Relaxed point defects in PbBiAsO5 (P-1)

Each is one defect in a periodic cell, named by the atoms that it adds and removes. Nearby atoms may have rearranged, and its site needn't be the most stable one. Unless it was free, the lattice is the bulk crystal's, which may come from another functional.

Bi in place of one O atom (As8Bi9O39Pb8, charge +5), loosely relaxed in r2SCAN:
64
Lattice="7.3548 -6.9696 -0.0037 8.3864 2.4663 -6.2145 8.1282 4.4925 6.2185" pbc="T T T"
O 15.271 -2.303 -5.245
O 13.502 -0.196 -4.466
O 10.318 0.149 -4.357
As 14.989 -0.972 -4.26
Pb 8.487 2.417 -4.327
As 9.121 -0.966 -3.968
O 11.083 3.604 -3.799
O 12.207 -3.066 -3.741
O 15.101 -1.333 -2.566
O 9.527 -1.426 -2.372
Bi 14.449 1.003 -2.27
As 12.639 -3.617 -2.202
As 11.358 3.234 -2.178
O 14.147 -4.342 -2.006
Pb 11.438 -0.15 -1.959
Pb 18.018 -0.081 -2.026
Pb 5.946 0.004 -2.046
O 11.348 -4.706 -1.869
O 10.2 2.023 -1.793
O 12.899 2.585 -1.822
O 16.08 2.29 -1.465
O 18.584 -2.36 -1.194
O 6.735 -2.337 -1.11
O 12.625 -2.279 -1.077
O 19.625 0.017 -0.382
Bi 14.652 -1.993 -0.308
Bi 13.432 5.222 -0.321
Bi 3.016 -1.705 -0.248
O 1.685 0.005 -0.155
O 7.641 0.111 -0.17
O 14.481 0.187 -0.225
Bi 8.764 -1.726 -0.097
O 4.365 0.104 0.003
Bi 10.347 -5.224 0.211
O 10.332 -0.067 0.17
Bi 21.016 1.629 0.219
O 22.212 -0.146 0.292
Bi 9.225 1.756 0.294
Bi 14.933 2.271 0.767
O 12.589 -4.454 0.994
O 11.277 2.315 1.218
O 17.082 2.115 1.268
Pb 6.049 0.403 1.522
O 13.738 -2.058 1.724
O 12.544 4.764 1.843
O 7.793 -2.183 1.908
O 15.685 4.193 2.092
As 12.613 -3.261 2.225
Pb 11.976 0.022 2.202
O 11.105 -2.486 2.343
Pb 18.115 -0.109 2.295
As 11.338 3.634 2.3
O 9.866 4.472 2.374
O 8.459 1.22 2.455
O 14.394 1.29 2.553
O 5.781 3.034 3.683
O 11.849 3.015 3.805
As 8.929 0.818 4.029
O 10.356 -0.099 4.052
O 16.382 -0.003 4.123
As 14.876 0.771 4.116
Pb 15.52 -2.551 4.252
O 13.636 -0.355 4.423
O 9.05 2.182 5.023

Bi in place of one O atom (As8Bi9O39Pb8, charge -1), loosely relaxed in r2SCAN:
64
Lattice="7.3548 -6.9696 -0.0037 8.3864 2.4663 -6.2145 8.1282 4.4925 6.2185" pbc="T T T"
O 10.266 0.154 -4.407
As 9.1 -1.022 -3.979
O 7.533 -0.365 -4.016
Pb 8.35 2.111 -3.962
As 15.033 -0.449 -3.87
O 12.17 -3.002 -3.784
O 13.466 0.262 -3.825
O 11.564 3.383 -3.767
O 9.53 -1.613 -2.446
As 12.598 -3.617 -2.267
O 14.097 -4.41 -2.222
O 15.421 -0.854 -2.241
As 11.351 3.187 -2.104
Pb 5.874 -0.067 -2.01
Pb 17.935 0.024 -2.03
O 11.386 -4.746 -1.864
Pb 11.892 -0.061 -1.929
O 9.971 2.214 -1.854
O 15.936 2.304 -1.796
O 12.743 2.371 -1.583
O 6.624 -2.295 -1.329
O 18.527 -2.311 -1.281
O 12.644 -2.31 -1.175
O 7.617 0.142 -0.455
O 1.826 0.058 -0.351
Bi 2.947 -1.727 -0.253
O 19.571 -0.003 -0.337
Bi 13.367 5.18 -0.259
Bi 8.727 -1.652 -0.207
Bi 14.804 -1.702 -0.24
O 13.534 -0.002 -0.159
O 4.488 -0.104 0.122
Bi 14.966 1.695 0.246
Bi 8.968 1.76 0.238
Bi 10.656 -5.285 0.257
O 16.174 -0.087 0.334
O 10.165 0 0.257
Bi 21.039 1.651 0.255
O 22.104 -0.24 0.38
Bi 7.499 -4.764 0.732
O 12.808 -4.491 1.013
O 17.212 2.194 1.112
O 11.117 2.353 1.139
O 12.385 4.773 1.807
O 13.897 -2.102 1.92
O 7.674 -1.55 1.925
Pb 11.908 0.031 1.981
Pb 17.87 -0.004 2
As 12.705 -3.288 2.218
O 11.175 -2.552 2.201
Pb 5.842 0.206 2.268
O 14.128 1.467 2.345
As 11.207 3.626 2.256
O 9.722 4.452 2.326
O 8.36 1.502 2.437
O 16.074 -0.021 3.692
O 5.716 2.966 3.721
As 14.627 0.848 3.846
O 11.682 2.979 3.752
O 10.262 -0.003 3.933
As 8.812 0.868 3.951
Pb 15.51 -2.522 4.18
O 13.363 -0.218 4.273
O 8.951 2.193 5.016

Bi in place of one O atom (As8Bi9O39Pb8, charge -3), relaxed in r2SCAN:
64
Lattice="7.3548 -6.9696 -0.0037 8.3864 2.4663 -6.2145 8.1282 4.4925 6.2185" pbc="T T T"
O 10.393 0.17 -4.331
Pb 8.4 2.219 -4.178
As 14.552 -0.631 -3.89
O 12.169 -2.968 -3.843
As 9.205 -0.95 -3.821
O 7.738 -0.076 -3.781
O 11.011 3.709 -3.712
O 13.393 0.549 -3.277
O 14.12 -4.36 -2.383
O 15.419 -1.152 -2.427
As 12.614 -3.572 -2.325
O 9.655 -1.556 -2.314
Pb 17.789 -0.031 -2.134
As 11.081 3.298 -2.074
Pb 5.928 0.017 -1.974
O 11.394 -4.669 -1.855
O 9.814 2.178 -1.796
O 16 2.198 -1.809
Pb 11.809 0.084 -1.682
O 12.56 2.591 -1.671
O 6.832 -2.093 -1.592
O 12.743 -2.256 -1.243
O 18.23 -2.287 -1.105
O 19.585 0.01 -0.505
Bi 13.296 5.153 -0.373
Bi 14.864 -1.683 -0.339
O 1.982 -0.172 -0.336
O 7.512 0.209 -0.265
Bi 3.092 -1.92 -0.206
O 13.644 0.045 -0.156
Bi 8.606 -1.651 -0.097
Bi 7.62 -4.735 0.074
O 16.296 -0.01 0.129
Bi 21.115 1.584 0.16
Bi 10.66 -5.434 0.271
O 4.558 -0.298 0.288
O 22.066 -0.38 0.409
Bi 15.007 1.706 0.353
Bi 8.928 1.771 0.377
O 10.041 0.01 0.487
O 5.531 2.48 0.957
O 11.184 2.329 1.135
O 17.148 2.257 1.296
O 7.327 -1.794 1.811
O 12.566 4.676 1.806
O 13.861 -2.063 1.863
Pb 17.928 -0.043 1.873
As 12.705 -3.287 2.138
O 11.155 -2.593 2.101
Pb 11.997 0 2.086
Pb 5.939 0.132 2.309
As 11.336 3.585 2.259
O 9.892 4.478 2.307
O 14.139 1.462 2.389
O 8.445 1.584 2.603
O 16.004 -0.167 3.14
O 5.67 2.998 3.673
O 11.747 2.924 3.768
As 14.756 0.782 3.905
O 10.311 -0.057 3.985
As 8.87 0.825 4.062
Pb 15.631 -2.534 4.162
O 13.26 -0.126 4.2
O 8.994 2.022 5.253

Bi in place of one O atom (As8Bi9O39Pb8, charge +4, atomic moments summing to 0.8 μB), loosely relaxed in r2SCAN:
64
Lattice="7.3548 -6.9696 -0.0037 8.3864 2.4663 -6.2145 8.1282 4.4925 6.2185" pbc="T T T"
O 10.223 0.402 -4.338
O 13.522 0.059 -4.062
As 14.986 -0.812 -4.022
As 9.084 -0.812 -3.907
O 12.231 -2.969 -3.767
O 18.207 -3.019 -3.723
O 7.641 0.091 -3.73
Pb 8.454 2.316 -3.63
O 15.366 -1.508 -2.508
O 9.606 -1.435 -2.417
As 12.588 -3.614 -2.235
O 12.761 2.422 -2.235
As 11.326 3.307 -2.223
O 14.061 -4.478 -2.122
Pb 17.804 -0.136 -2.115
Pb 11.924 -0.057 -2.01
Pb 5.876 0.043 -1.902
O 16.055 2.056 -1.895
O 11.378 -4.744 -1.834
O 10.004 2.254 -1.81
O 6.772 -2.202 -1.249
O 12.633 -2.325 -1.125
O 11.412 4.584 -1.091
O 1.613 0.193 -0.355
Bi 8.898 -1.635 -0.265
Bi 14.764 -1.714 -0.249
Bi 2.805 -1.611 -0.19
O 13.566 0.048 -0.223
O 19.413 -0.008 -0.173
O 7.686 0.117 -0.211
Bi 13.389 5.276 -0.214
Bi 7.285 -5.396 -0.138
O 10.31 0.002 0.245
O 16.201 -0.042 0.241
Bi 15.014 1.714 0.159
Bi 20.409 1.794 0.234
Bi 10.646 -5.091 0.328
O 4.26 0.009 0.337
O 22.065 0.349 0.263
Bi 9.112 1.76 0.306
O 11.309 2.305 1.121
O 5.32 2.365 1.169
O 17.106 2.375 1.23
O 7.859 -2.163 1.846
O 12.527 4.763 1.849
O 13.903 -2.207 1.876
Pb 11.957 0.045 1.92
Pb 17.785 -0.054 2.023
Pb 6.01 -0.009 2.02
O 9.8 4.443 1.987
O 11.117 -2.503 2.135
As 12.609 -3.275 2.245
As 11.301 3.631 2.189
O 14.22 1.441 2.372
O 8.63 1.596 2.658
Pb 8.191 3.839 3.615
O 13.02 -3.868 3.786
O 11.5 3.091 3.781
As 14.703 0.996 3.902
O 16.12 0.004 4.003
As 8.921 0.732 4.133
O 10.381 -0.126 4.17
O 13.646 -0.126 4.698
O 8.83 2.001 5.266

Bi in place of one O atom (As8Bi9O39Pb8, charge -2, atomic moments summing to 0.8 μB), loosely relaxed in r2SCAN:
64
Lattice="7.3548 -6.9696 -0.0037 8.3864 2.4663 -6.2145 8.1282 4.4925 6.2185" pbc="T T T"
O 10.326 0.206 -4.359
Pb 8.358 2.191 -4.115
As 9.17 -0.952 -3.857
As 14.782 -0.594 -3.937
O 12.217 -2.916 -3.808
O 7.663 -0.151 -3.821
O 11.024 3.703 -3.748
O 13.43 0.431 -3.506
O 15.44 -1.154 -2.404
O 14.124 -4.384 -2.328
As 12.629 -3.573 -2.303
O 9.626 -1.553 -2.348
Pb 17.826 -0.033 -2.102
As 11.129 3.268 -2.12
Pb 5.919 -0.003 -1.975
O 11.398 -4.673 -1.874
Pb 11.862 0.035 -1.791
O 9.859 2.159 -1.815
O 15.974 2.241 -1.777
O 12.61 2.52 -1.783
O 6.772 -2.143 -1.504
O 12.734 -2.284 -1.19
O 18.313 -2.331 -1.129
O 19.557 -0.036 -0.458
O 1.924 -0.037 -0.407
Bi 14.858 -1.687 -0.307
O 7.556 0.185 -0.303
Bi 13.302 5.12 -0.334
Bi 3.026 -1.809 -0.221
O 13.63 0.044 -0.184
Bi 8.68 -1.631 -0.127
Bi 7.479 -4.729 0.217
O 16.266 -0.024 0.206
Bi 21.03 1.56 0.171
Bi 10.664 -5.345 0.264
O 4.504 -0.188 0.284
Bi 8.962 1.773 0.327
O 22.032 -0.367 0.421
O 10.102 0.011 0.392
Bi 15.002 1.707 0.351
O 5.468 2.469 0.998
O 11.195 2.338 1.12
O 17.168 2.259 1.249
O 12.504 4.717 1.82
O 13.891 -2.097 1.882
O 7.529 -1.719 1.899
Pb 17.908 -0.029 1.931
O 11.164 -2.552 2.144
Pb 11.987 0.019 2.074
As 12.696 -3.281 2.175
Pb 5.935 0.157 2.307
As 11.294 3.596 2.251
O 9.825 4.454 2.285
O 14.189 1.391 2.408
O 8.433 1.562 2.563
O 16.085 -0.155 3.39
O 5.68 2.992 3.698
O 11.717 2.935 3.755
O 10.292 -0.053 3.986
As 8.854 0.836 4.043
As 14.721 0.768 3.959
Pb 15.585 -2.584 4.113
O 13.256 -0.18 4.208
O 8.98 2.092 5.18

Bi in place of one O atom (As8Bi9O39Pb8, charge -4, atomic moments summing to 0.8 μB), loosely relaxed in r2SCAN:
64
Lattice="7.3548 -6.9696 -0.0037 8.3864 2.4663 -6.2145 8.1282 4.4925 6.2185" pbc="T T T"
O 10.397 0.134 -4.344
Pb 8.374 2.193 -4.166
O 12.129 -2.95 -3.855
As 9.194 -0.983 -3.856
As 14.49 -0.563 -3.901
O 7.692 -0.176 -3.858
O 11.075 3.717 -3.687
O 13.374 0.627 -3.223
O 15.362 -1.131 -2.452
O 14.11 -4.292 -2.382
As 12.583 -3.543 -2.345
O 9.639 -1.574 -2.339
Pb 17.773 -0.052 -2.137
As 11.076 3.306 -2.049
O 11.376 -4.656 -1.865
Pb 5.963 0.052 -1.945
O 9.808 2.179 -1.806
O 15.976 2.227 -1.786
Pb 11.763 0.092 -1.669
O 12.544 2.615 -1.589
O 6.849 -1.982 -1.54
O 12.699 -2.236 -1.243
O 18.159 -2.287 -1.085
O 19.576 -0.013 -0.547
Bi 14.833 -1.694 -0.377
O 2.013 -0.154 -0.371
Bi 13.331 5.164 -0.375
Bi 3.116 -1.901 -0.197
O 13.622 0.041 -0.156
O 7.511 0.301 -0.201
Bi 8.542 -1.65 -0.109
Bi 21.095 1.618 0.041
O 16.285 -0.024 0.099
Bi 10.667 -5.416 0.258
Bi 7.63 -4.707 0.261
O 4.566 -0.286 0.302
O 22.066 -0.344 0.369
Bi 14.997 1.695 0.369
Bi 8.964 1.801 0.397
O 10.07 0.04 0.458
O 12.893 -4.477 0.913
O 11.261 2.307 1.174
O 17.17 2.213 1.263
O 13.891 -2.092 1.831
O 7.287 -1.738 1.816
O 12.601 4.679 1.808
Pb 17.938 -0.071 1.858
As 12.725 -3.298 2.123
O 11.178 -2.595 2.099
Pb 11.989 -0.046 2.081
Pb 5.939 0.181 2.306
As 11.397 3.571 2.283
O 9.934 4.428 2.344
O 14.153 1.409 2.405
O 8.438 1.59 2.614
O 16.057 -0.232 3.144
O 5.677 2.945 3.64
O 11.836 2.926 3.794
As 14.759 0.728 3.928
O 10.284 -0.076 3.967
O 13.247 -0.426 4.123
As 8.86 0.833 4.075
Pb 15.643 -2.449 4.18
O 9.023 2.02 5.264

Bi in place of one Pb atom (As8Bi9O40Pb7, charge +3), loosely relaxed in r2SCAN:
64
Lattice="7.3548 -6.9696 -0.0037 8.3864 2.4663 -6.2145 8.1282 4.4925 6.2185" pbc="T T T"
O 14.951 -2.254 -4.88
O 10.334 0.212 -4.384
Bi 8.272 2.498 -4.272
O 13.486 -0.016 -4.077
As 14.98 -0.803 -3.958
O 7.638 0.212 -4.021
As 9.029 -0.771 -3.927
O 12.003 -3.007 -3.791
O 18.08 -2.991 -3.744
O 14.152 -4.353 -2.504
O 9.469 -1.273 -2.375
O 15.414 -1.155 -2.355
As 12.602 -3.632 -2.334
O 12.681 2.47 -2.295
As 11.19 3.283 -2.254
Pb 11.841 -0.048 -2.142
Pb 17.841 -0.098 -2.037
Pb 5.882 0.051 -1.972
O 9.991 2.116 -1.88
O 11.545 -4.863 -1.813
O 16.461 2.026 -1.731
O 6.672 -2.397 -1.32
O 12.685 -2.352 -1.214
O 11.231 4.542 -1.093
Bi 8.732 -1.747 -0.289
O 7.674 0.081 -0.255
Bi 14.755 -1.788 -0.248
Bi 2.947 -1.694 -0.173
O 19.545 0.03 -0.238
Bi 13.343 5.205 -0.237
O 1.654 0.03 -0.091
O 13.41 -0.054 0.052
O 16.188 -0.093 0.192
Bi 15.075 1.684 0.198
Bi 10.446 -5.235 0.303
O 10.316 -0.072 0.338
O 4.341 0.032 0.304
Bi 9.086 1.687 0.261
Bi 20.921 1.703 0.266
O 22.134 -0.077 0.484
O 12.512 -4.539 1.28
O 11.293 2.211 1.313
O 16.926 2.307 1.359
O 7.804 -2.186 1.751
Pb 11.958 0.077 1.758
O 12.521 4.727 1.849
O 14.172 -2.314 1.894
Pb 17.881 -0.06 1.986
Pb 5.946 0.067 2.033
O 11.477 -2.066 2.109
As 12.77 -3.191 2.28
As 11.337 3.608 2.338
O 9.831 4.373 2.272
O 13.946 1.18 2.362
O 8.367 1.372 2.409
O 10.622 0.117 3.613
O 16.15 -0.035 3.75
As 9.057 0.814 3.85
O 13.011 -3.723 3.857
As 14.641 0.721 3.897
O 11.812 3.138 3.889
Pb 15.556 -2.544 4.151
O 13.539 -0.468 4.409
O 9.109 2.102 4.955

Bi in place of one Pb atom (As8Bi9O40Pb7, charge +1), loosely relaxed in r2SCAN:
64
Lattice="7.3548 -6.9696 -0.0037 8.3864 2.4663 -6.2145 8.1282 4.4925 6.2185" pbc="T T T"
O 15.072 -2.278 -4.911
O 10.29 0.375 -4.371
Bi 8.384 2.441 -4.287
As 9.074 -0.764 -3.985
O 7.642 0.17 -4.045
As 15.124 -0.885 -3.9
O 13.619 -0.105 -3.928
O 12.147 -3.052 -3.795
O 10.739 3.845 -3.828
O 14.223 -4.459 -2.498
O 9.427 -1.378 -2.452
O 15.599 -1.424 -2.369
As 12.711 -3.682 -2.326
O 12.663 2.4 -2.301
As 11.206 3.269 -2.292
Pb 5.889 -0.057 -2.008
Pb 11.976 -0.073 -2.021
Pb 17.935 0.004 -2.016
O 9.936 2.213 -1.865
O 11.627 -4.889 -1.803
O 15.982 2.151 -1.818
O 12.802 -2.398 -1.215
O 18.705 -2.365 -1.238
O 6.664 -2.396 -1.114
Bi 2.803 -1.706 -0.257
Bi 8.799 -1.706 -0.263
O 7.589 0.045 -0.256
O 13.639 0.027 -0.299
O 19.681 0.064 -0.314
Bi 13.411 5.218 -0.254
Bi 14.862 -1.719 -0.213
O 1.574 0.043 -0.141
Bi 10.478 -5.264 0.246
O 4.274 -0.074 0.231
O 10.228 -0.048 0.292
O 16.231 -0.022 0.337
Bi 9.031 1.704 0.252
Bi 15.013 1.708 0.253
Bi 21.042 1.705 0.267
O 22.25 -0.08 0.418
O 11.141 2.35 1.202
O 17.136 2.416 1.154
O 5.174 2.304 1.254
O 7.918 -2.224 1.829
O 13.84 -2.2 1.819
O 12.406 4.821 1.784
Pb 5.97 -0.025 1.998
Pb 11.906 0.016 2.003
Pb 17.875 0.068 2.038
O 17.062 -2.433 2.188
As 11.191 3.709 2.227
As 12.628 -3.306 2.279
O 11.148 -2.474 2.272
O 8.316 1.416 2.429
O 14.347 1.447 2.471
O 13.111 -3.852 3.814
O 11.609 3.207 3.796
O 10.283 0.033 3.929
O 16.304 0.03 3.96
As 8.782 0.83 3.954
As 14.795 0.812 3.981
Pb 15.464 -2.494 4.134
O 13.651 -0.388 4.406
O 8.84 2.159 5.024

Bi in place of one As atom (As7Bi9O40Pb8, charge -2), loosely relaxed in r2SCAN:
64
Lattice="7.3548 -6.9696 -0.0037 8.3864 2.4663 -6.2145 8.1282 4.4925 6.2185" pbc="T T T"
O 15.053 -2.31 -5.236
O 12.879 0.568 -4.435
O 10.151 0.363 -4.339
Pb 8.473 2.534 -4.324
O 7.483 -0.12 -4.049
As 9.008 -0.846 -3.95
O 12.399 -3.042 -3.792
O 10.942 3.765 -3.777
Bi 14.663 -0.89 -3.731
O 9.444 -1.357 -2.395
As 12.684 -3.654 -2.227
O 15.972 -1.7 -2.164
O 6.723 2.362 -2.16
As 11.27 3.262 -2.19
Pb 5.955 -0.056 -2.064
Pb 11.824 0.072 -2.07
O 12.761 2.461 -2.056
Pb 17.827 -0.106 -1.989
O 11.317 -4.608 -1.864
O 10.094 2.084 -1.788
O 16.097 2.09 -1.841
O 6.684 -2.406 -1.203
O 12.831 -2.3 -1.215
O 18.625 -2.378 -1.135
O 13.822 0.05 -0.512
O 7.577 0.05 -0.263
Bi 13.42 5.154 -0.271
Bi 14.971 -1.752 -0.227
O 19.612 -0.048 -0.205
Bi 8.718 -1.748 -0.084
O 1.673 0.047 -0.108
Bi 3.077 -1.689 0.034
O 4.34 0.149 0.016
O 22.258 -0.181 0.142
Bi 10.412 -5.161 0.191
Bi 21.116 1.629 0.162
Bi 15.098 1.698 0.204
O 16.346 -0.039 0.283
Bi 9.014 1.699 0.276
O 10.169 -0.068 0.374
O 12.509 -4.493 1.061
O 11.166 2.364 1.14
O 17.233 2.323 1.199
O 7.694 -1.926 1.838
O 12.471 4.778 1.831
O 13.76 -2.099 1.909
Pb 5.865 0.038 1.931
Pb 18 0.015 2.001
Pb 11.895 0.017 2.061
As 12.554 -3.243 2.22
O 11.06 -2.424 2.187
As 11.263 3.641 2.269
O 9.806 4.519 2.287
O 14.442 1.326 2.396
O 8.418 1.514 2.483
O 12.91 -3.944 3.728
O 11.692 3.011 3.771
O 10.362 0.066 3.932
As 14.836 0.758 3.944
O 16.315 -0.063 4.002
As 8.855 0.842 3.986
Pb 15.557 -2.635 4.26
O 13.587 -0.352 4.316
O 8.795 2.09 5.127

Bi in place of one As atom (As7Bi9O40Pb8, charge -1, atomic moments summing to 0.9 μB), loosely relaxed in r2SCAN:
64
Lattice="7.3548 -6.9696 -0.0037 8.3864 2.4663 -6.2145 8.1282 4.4925 6.2185" pbc="T T T"
O 15.067 -2.344 -5.348
O 10.186 0.387 -4.38
O 13.07 0.409 -4.348
Pb 8.423 2.473 -4.317
As 9.059 -0.824 -3.951
O 7.532 -0.084 -3.992
Bi 14.757 -0.876 -3.893
O 12.434 -3.001 -3.775
O 10.847 3.798 -3.803
O 9.515 -1.364 -2.412
As 12.7 -3.651 -2.221
O 15.796 -1.642 -2.184
O 6.761 2.389 -2.175
As 11.232 3.26 -2.239
O 12.735 2.479 -2.148
Pb 17.827 -0.067 -2.01
Pb 5.99 -0.033 -2.035
Pb 11.834 0.03 -1.962
O 11.377 -4.669 -1.862
O 10.065 2.082 -1.818
O 16.065 2.135 -1.805
O 6.726 -2.392 -1.173
O 18.573 -2.385 -1.174
O 12.791 -2.316 -1.172
O 13.731 0.066 -0.386
O 7.636 0.068 -0.283
Bi 13.366 5.141 -0.28
Bi 14.889 -1.722 -0.183
O 19.558 -0.061 -0.241
O 1.669 0.042 -0.216
Bi 2.972 -1.691 -0.121
Bi 8.792 -1.718 -0.127
Bi 10.412 -5.203 0.197
O 22.201 -0.215 0.164
O 4.307 0.068 0.165
Bi 21.059 1.592 0.15
O 10.246 -0.041 0.305
O 16.295 -0.039 0.329
Bi 9.053 1.714 0.259
Bi 15.083 1.709 0.256
O 12.512 -4.526 1.085
O 17.217 2.345 1.193
O 11.184 2.365 1.178
O 7.822 -1.922 1.833
O 13.744 -2.109 1.903
O 12.48 4.775 1.856
Pb 17.962 0.023 2.022
Pb 5.929 0.07 1.974
Pb 11.936 0.021 2.063
As 12.547 -3.267 2.234
O 11.057 -2.449 2.223
O 17.151 -2.439 2.282
As 11.257 3.66 2.285
O 14.405 1.382 2.434
O 8.437 1.463 2.47
O 12.939 -3.956 3.737
O 11.663 3.038 3.805
O 16.29 -0.065 3.972
O 10.356 0.01 3.957
As 8.867 0.825 3.986
As 14.82 0.78 3.968
Pb 15.515 -2.587 4.228
O 13.567 -0.33 4.325
O 8.898 2.118 5.089

Pb in place of one O atom (As8Bi8O39Pb9, charge +2), loosely relaxed in r2SCAN:
64
Lattice="7.3548 -6.9696 -0.0037 8.3864 2.4663 -6.2145 8.1282 4.4925 6.2185" pbc="T T T"
O 10.258 0.369 -4.327
As 14.887 -0.909 -4.036
As 9.105 -0.828 -3.883
O 12.212 -2.993 -3.761
O 13.529 0.16 -3.78
O 7.666 0.092 -3.733
Pb 8.449 2.308 -3.701
O 10.905 3.883 -3.701
O 9.58 -1.469 -2.393
O 15.449 -1.352 -2.425
O 14.072 -4.498 -2.154
As 12.6 -3.631 -2.237
Pb 17.73 -0.098 -2.165
As 11.29 3.308 -2.153
O 12.727 2.426 -2.078
Pb 11.951 -0.036 -1.989
Pb 5.898 -0.024 -1.911
O 16.089 2.087 -1.896
O 11.388 -4.754 -1.825
O 9.947 2.277 -1.77
O 6.746 -2.286 -1.27
O 12.687 -2.325 -1.151
O 18.702 -2.335 -1.088
Bi 14.824 -1.7 -0.296
O 1.766 0.109 -0.349
Bi 2.87 -1.675 -0.2
Bi 8.827 -1.698 -0.185
O 13.594 0.044 -0.232
O 19.438 0.047 -0.244
O 7.634 0.073 -0.235
Bi 13.398 5.327 -0.242
Pb 7.396 -5.316 -0.125
O 16.218 -0.007 0.231
Bi 14.988 1.727 0.164
Bi 20.55 1.776 0.225
Bi 10.684 -5.208 0.329
O 4.378 -0.075 0.335
O 22.084 0.288 0.286
Bi 9.027 1.732 0.336
O 10.176 -0.04 0.423
O 11.236 2.31 1.103
O 5.371 2.379 1.118
O 17.09 2.379 1.234
O 7.745 -2.161 1.804
O 12.526 4.743 1.817
O 13.923 -2.208 1.894
Pb 11.913 0.025 1.974
Pb 17.806 0.003 2
O 9.799 4.475 2.026
O 11.143 -2.498 2.107
Pb 6.031 -0.087 2.129
As 12.631 -3.288 2.213
As 11.288 3.632 2.175
O 14.15 1.57 2.333
O 8.569 1.689 2.674
O 16.083 0.016 3.734
Pb 8.181 3.965 3.671
O 13.007 -3.906 3.758
As 14.659 0.96 3.811
O 11.532 3.06 3.751
O 10.387 -0.029 4.073
As 8.917 0.8 4.116
O 13.564 -0.154 4.53
O 8.843 2.027 5.29

Pb in place of one O atom (As8Bi8O39Pb9, charge +4), loosely relaxed in r2SCAN:
64
Lattice="7.3548 -6.9696 -0.0037 8.3864 2.4663 -6.2145 8.1282 4.4925 6.2185" pbc="T T T"
O 15.046 -2.192 -4.946
O 10.306 0.096 -4.495
Pb 8.428 2.534 -4.222
As 8.932 -0.877 -4.062
O 7.513 0.019 -4.065
O 13.698 0.048 -4.085
As 15.166 -0.833 -3.929
O 18.134 -2.954 -3.742
O 12.321 -2.686 -3.571
Pb 11.833 -0.169 -2.72
O 9.43 -1.528 -2.59
O 12.594 2.295 -2.447
O 15.566 -1.24 -2.326
O 6.778 2.439 -2.349
As 11.215 3.268 -2.269
As 12.749 -3.572 -2.176
Pb 18.08 -0.1 -2.102
Pb 5.945 0.056 -2.037
O 11.432 -4.572 -1.796
O 9.909 2.242 -1.839
O 15.834 2.266 -1.781
O 6.63 -2.341 -1.236
O 11.338 4.573 -1.16
O 13.136 -2.419 -0.949
Bi 8.73 -1.895 -0.37
O 7.658 -0.041 -0.359
Bi 2.824 -1.586 -0.314
O 1.67 0.164 -0.261
Bi 15.534 -2.201 -0.183
O 19.591 0.029 -0.195
Bi 13.475 5.274 -0.223
O 10.267 -0.265 0.114
O 22.243 -0.015 0.223
Bi 9.127 1.504 0.203
Bi 15.004 1.667 0.25
Bi 10.495 -5.182 0.32
O 16.027 -0.198 0.279
O 4.281 -0.02 0.304
Bi 21.015 1.726 0.309
Pb 12.418 -0.681 0.416
O 11.324 2.369 0.929
O 16.908 2.296 1.055
O 5.323 2.292 1.18
O 14.202 -2.318 1.65
O 17.101 -2.408 1.775
O 8.008 -2.223 1.798
O 12.464 4.848 1.839
O 11.519 -2.252 1.882
Pb 6.009 -0.012 1.971
As 11.211 3.708 1.966
As 12.86 -3.296 2.135
Pb 17.931 0.037 2.087
O 14.214 1.402 2.394
O 9.013 1.204 2.608
Pb 11.576 0.7 2.967
O 11.358 3.023 3.554
O 13.078 -3.697 3.755
O 16.216 0.015 3.903
As 14.736 0.83 3.913
Pb 15.404 -2.447 4.319
As 8.773 0.838 4.25
O 13.494 -0.26 4.395
O 10.207 0.003 4.711
O 8.676 2.244 5.2

Pb in place of one O atom (As8Bi8O39Pb9, charge -2), loosely relaxed in r2SCAN:
64
Lattice="7.3548 -6.9696 -0.0037 8.3864 2.4663 -6.2145 8.1282 4.4925 6.2185" pbc="T T T"
O 10.32 0.345 -4.317
Pb 8.21 2.208 -4.191
O 12.316 -3.05 -3.987
As 14.979 -0.653 -3.999
As 9.181 -0.872 -3.923
O 7.713 0.011 -3.849
O 10.804 3.833 -3.82
O 13.569 0.305 -3.66
As 12.669 -3.614 -2.442
O 9.602 -1.55 -2.44
O 15.558 -1.121 -2.401
O 6.748 2.426 -2.355
As 11.026 3.259 -2.249
Pb 17.82 -0.051 -2.056
O 12.516 2.459 -2.062
Pb 11.972 0.018 -1.955
O 11.422 -4.634 -1.881
Pb 5.999 -0.077 -1.871
O 9.792 2.12 -1.895
O 16.16 2.19 -1.801
O 12.846 -2.298 -1.366
O 18.26 -2.42 -1.154
O 6.807 -2.382 -1.11
O 1.843 0.234 -0.357
Bi 14.874 -1.719 -0.303
O 7.685 0.197 -0.275
Bi 21.012 1.338 -0.283
Bi 2.954 -1.532 -0.163
O 19.374 -0.222 -0.169
Bi 13.198 4.97 -0.232
Bi 8.836 -1.616 -0.115
O 13.63 0.004 -0.149
Pb 7.652 -4.736 -0.029
Bi 10.844 -5.037 0.345
O 22.011 -0.498 0.331
O 4.529 0.026 0.295
O 16.283 -0.029 0.255
Bi 15.059 1.721 0.25
Bi 9.054 1.828 0.321
O 10.222 0.075 0.447
O 17.217 2.401 1.114
O 11.255 2.443 1.167
O 12.785 -4.453 1.25
O 14.15 -2.383 1.845
O 11.204 -2.471 1.948
O 7.753 -1.801 1.872
Pb 17.935 0.069 1.996
O 12.507 4.824 1.995
Pb 11.922 -0.055 2.052
O 17.184 -2.427 2.294
Pb 5.992 0.267 2.294
As 11.295 3.679 2.33
O 14.577 1.94 2.41
As 12.706 -3.134 2.5
O 8.491 1.605 2.57
O 15.895 -0.061 3.718
As 14.422 0.948 3.832
O 5.466 2.638 3.76
O 11.676 2.986 3.831
O 12.832 -1.769 3.858
Pb 15.44 -2.572 3.965
O 10.42 0.032 3.957
As 8.959 0.888 4.045
O 9.001 2.14 5.185
